Relaxed structures: Mo(110) on Nb2C(01−12) (anti-CdI2 structure)

The metal film is strained to fit the substrate, and the learned potential PET-MAD placed it. DFT then relaxed the substrate's upper half and the film's two nearest planes, with the rest of the film rigid.

The substrate's slab alone (20 C and 40 Nb atoms), relaxed in r2SCAN+rVV10:
60
Lattice="3.1269 7.3519 0 -9.3808 7.3519 0 0 0 27.4491" pbc="T T F"
Nb -4.689 5.429 5.5
Nb -1.562 5.429 5.5
Nb 1.565 5.429 5.5
Nb -4.689 12.781 5.5
C -3.125 3.944 5.636
C 0.002 3.944 5.636
C -6.252 11.295 5.636
C -3.125 11.296 5.636
Nb -1.561 2.507 6.082
Nb -7.815 9.859 6.082
Nb -4.688 9.859 6.082
Nb -1.561 9.859 6.082
Nb 0 0.142 7.195
Nb -6.253 7.494 7.195
Nb -3.126 7.494 7.195
Nb 0 7.494 7.195
C -4.69 5.982 7.532
C -1.563 5.982 7.532
C 1.564 5.982 7.532
C -4.69 13.334 7.532
Nb -3.127 4.488 7.851
Nb 0 4.488 7.851
Nb -6.254 11.84 7.851
Nb -3.127 11.84 7.851
Nb -1.563 2.136 9.018
Nb -7.817 9.488 9.018
Nb -4.69 9.488 9.018
Nb -1.563 9.488 9.018
C 0 0.628 9.327
C -6.254 7.98 9.327
C -3.127 7.98 9.327
C 0 7.98 9.327
Nb -7.817 6.476 9.642
Nb -4.69 6.476 9.642
Nb -1.563 6.476 9.642
Nb 1.564 6.476 9.642
Nb -3.131 4.119 10.803
Nb -0.004 4.119 10.803
Nb -6.258 11.47 10.803
Nb -3.131 11.47 10.803
C -1.566 2.626 11.122
C -7.82 9.978 11.122
C -4.693 9.978 11.122
C -1.566 9.978 11.122
Nb 0 1.115 11.461
Nb -6.254 8.467 11.461
Nb -3.127 8.467 11.461
Nb 0 8.467 11.461
Nb -4.695 6.101 12.57
Nb -1.568 6.101 12.57
Nb 1.559 6.101 12.57
Nb -4.695 13.453 12.57
C -3.131 4.66 13.018
C -0.004 4.66 13.018
C -6.258 12.012 13.018
C -3.131 12.012 13.018
Nb -1.567 3.179 13.155
Nb -7.821 10.531 13.155
Nb -4.694 10.531 13.155
Nb -1.567 10.531 13.155

The strained film alone (52 Mo atoms), relaxed in r2SCAN+rVV10:
52
Lattice="3.1269 7.3519 0 -9.3808 7.3519 0 0 0 27.4491" pbc="T T F"
Mo 0.708 2.756 15.456
Mo -1.697 3.887 15.456
Mo -4.103 5.018 15.456
Mo 0.948 5.583 15.456
Mo -6.508 6.149 15.456
Mo -1.457 6.714 15.456
Mo -8.913 7.28 15.456
Mo -3.862 7.846 15.456
Mo 1.189 8.411 15.456
Mo -6.268 8.977 15.456
Mo -1.216 9.542 15.456
Mo -3.622 10.673 15.456
Mo -6.027 11.804 15.456
Mo -0.618 1.905 17.569
Mo -3.023 3.036 17.569
Mo -0.377 4.733 17.569
Mo -2.783 5.864 17.569
Mo 2.269 6.429 17.569
Mo -5.188 6.995 17.569
Mo -0.137 7.56 17.569
Mo -7.593 8.126 17.569
Mo -2.542 8.691 17.569
Mo -4.947 9.822 17.569
Mo -7.353 10.954 17.569
Mo -2.301 11.519 17.569
Mo -4.707 12.65 17.569
Mo 0.706 2.754 19.785
Mo -1.699 3.885 19.785
Mo -4.105 5.016 19.785
Mo 0.947 5.582 19.785
Mo -6.51 6.147 19.785
Mo -1.459 6.713 19.785
Mo -8.915 7.278 19.785
Mo -3.864 7.844 19.785
Mo 1.187 8.409 19.785
Mo -6.269 8.975 19.785
Mo -1.218 9.54 19.785
Mo -3.623 10.671 19.785
Mo -6.029 11.803 19.785
Mo -0.617 1.906 22.008
Mo -3.022 3.037 22.008
Mo -0.376 4.733 22.008
Mo -2.782 5.864 22.008
Mo 2.27 6.43 22.008
Mo -5.187 6.996 22.008
Mo -0.136 7.561 22.008
Mo -7.592 8.127 22.008
Mo -2.541 8.692 22.008
Mo -4.946 9.823 22.008
Mo -7.352 10.954 22.008
Mo -2.3 11.52 22.008
Mo -4.706 12.651 22.008
